Tetragonal Cu2PbNP from first principles

Cu2PbNP was built from Li2PbNAs (P4/mmm; itself a randomly generated crystal) by replacing As by P, then replacing Li by Cu.

How was it computed?
VASP relaxed the cell in PBE, with PBE PAW potentials (N, P, Cu, Pb_d), a 520 eV cutoff, Gaussian smearing of 0.1 eV. A copy was also relaxed with the machine-learned potential PET-OMat-S.

Computing times, on virtual CPUs of a shared server
Method | k-points | One run
PBE (VASP) | 9×9×8 | not given
r2SCAN (GPAW) | 9×9×8 | 3.1 min on 6 CPUs
PET-OMat-S | n/a | 1.2 s on 1 CPU
One run is the wall time to compute the 5-atom cell from scratch, at fixed geometry with those k-points, plus any analysis of its bands, orbitals and charges, which differs between methods.

A machine-learned potential finds that this structure, once disturbed, distorts and gains at least 144 meV per atom. The density of states is a broadened average over interpolated bands, and can be 20% or more from the value at the Fermi level itself. The formation energy's elemental references include orthorhombic P.

Where are the atoms?
data_Cu2PbNP
_symmetry_space_group_name_H-M 'P4/mmm'
_symmetry_Int_Tables_number 123
_cell_length_a 3.891
_cell_length_b 3.891
_cell_length_c 5.416
_cell_angle_alpha 90
_cell_angle_beta 90
_cell_angle_gamma 90
loop_
_atom_site_label
_atom_site_fract_x
_atom_site_fract_y
_atom_site_fract_z
Cu1 0 0.5 0
N1 0.5 0.5 0
P1 0 0 0.5
Pb1 0.5 0.5 0.5

What does the calculation predict?
Property | Method and value
Formation energy (eV/atom) | PBE gives 0.513, PET-OMat-S gives 0.480
Volume per atom (Å³) | PBE gives 16.40, PET-OMat-S gives 16.42
Bulk modulus (GPa) | PET-OMat-S gives 82
Density of states at E_F (states/eV per atom) | PBE gives 0.66
Highest phonon at Γ (cm⁻¹) | PBE gives 565, PET-OMat-S gives 593

It has no band gap in PBE, and the states at the Fermi level are mainly Cu d and P p.

What is known of its stability?
At 0 K, PBE finds it unstable, with imaginary vibration at the zone centre (down to 162i cm⁻¹). In PBE it is unstable against its elements.